Relaxed surfaces of NiRuSbTe3 (P21)

Miller indices refer to the conventional cell with roughly a = 6.4 Å, b = 6.4 Å, c = 6.4 Å, beta = 90.3°. A slab's termination, or an adsorbate's site, needn't be the most stable one. Unless it was free, the lattice is the bulk crystal's, which may come from another functional.

A (001) slab (4 Ni, 4 Ru, 4 Sb and 12 Te atoms), relaxed in r2SCAN:
24
Lattice="6.3484 0 0 0 6.4478 0 0 0 25.7983" pbc="T T F"
Te 2.319 0.875 7.194
Te 0.857 4.207 7.274
Ru 3.119 3.205 8.148
Ni 0.092 6.431 8.252
Te 5.535 2.354 8.659
Sb 3.991 5.636 8.803
Sb 2.432 2.361 10.438
Te 0.911 5.566 10.521
Ni 0.08 3.205 11.292
Ru 3.24 6.436 11.275
Te 5.604 0.823 12.063
Te 4.045 4.02 12.079
Te 2.471 0.797 13.719
Te 0.912 4.047 13.736
Ru 3.276 3.212 14.524
Ni 0.088 6.429 14.507
Te 5.605 2.342 15.277
Sb 4.084 5.586 15.36
Sb 2.526 2.412 16.995
Te 0.981 5.578 17.139
Ni 0.077 3.207 17.546
Ru 3.397 6.43 17.65
Te 5.66 0.984 18.523
Te 4.197 4.1 18.604

A (100) slab (4 Ni, 4 Ru, 4 Sb and 12 Te atoms), relaxed in r2SCAN:
24
Lattice="6.4478 0 0 0 6.4991 0 0 0 27.1083" pbc="T T F"
Te 5.442 1.205 7.902
Te 3.92 5.029 7.901
Ni 3.892 2.749 8.884
Te 0.793 4.141 9.455
Sb 2.323 0.898 9.711
Ru 6.401 1.738 10.307
Ru 3.174 4.997 10.423
Sb 5.616 5.825 11.066
Te 4.055 2.627 11.339
Te 0.795 2.555 12.685
Te 2.328 5.775 12.77
Ni 6.388 4.99 13.51
Ni 3.164 1.674 13.648
Te 5.552 0.889 14.387
Te 4.018 4.108 14.473
Te 0.83 4.036 15.819
Sb 2.391 0.839 16.092
Ru 6.396 1.666 16.735
Ru 3.176 4.926 16.851
Sb 5.546 5.766 17.447
Te 4.016 2.522 17.703
Ni 0.664 3.916 18.274
Te 0.695 1.635 19.257
Te 2.215 5.458 19.255

A (010) slab (4 Ni, 4 Ru, 4 Sb and 12 Te atoms, net moment 0.1 μB), relaxed in r2SCAN with the first 12 atoms held:
24
Lattice="6.3484 0 0 -0.0561 6.4989 0 0 0 25.7577" pbc="T T F"
Sb 3.949 0.77 10.447
Te 0.779 5.684 10.434
Ni 6.33 1.62 11.273
Ru 3.128 4.881 11.289
Te 2.359 2.44 12.086
Te 5.49 4.074 12.1
Te 5.513 0.815 13.658
Sb 2.344 5.729 13.671
Ru 3.164 1.618 14.513
Ni -0.038 4.879 14.497
Te 0.802 2.425 15.324
Te 3.933 4.059 15.31
Te 5.344 0.619 7.259
Sb 2.063 5.752 7.302
Ru 3.111 1.515 8.178
Ni 6.226 4.87 8.255
Te 0.708 2.414 8.7
Te 3.844 4.023 8.745
Sb 3.887 0.724 16.96
Te 0.698 5.639 17.062
Ni 6.296 1.596 17.543
Ru 3.11 4.734 17.601
Te 5.34 3.806 18.503
Te 2.194 2.366 18.574
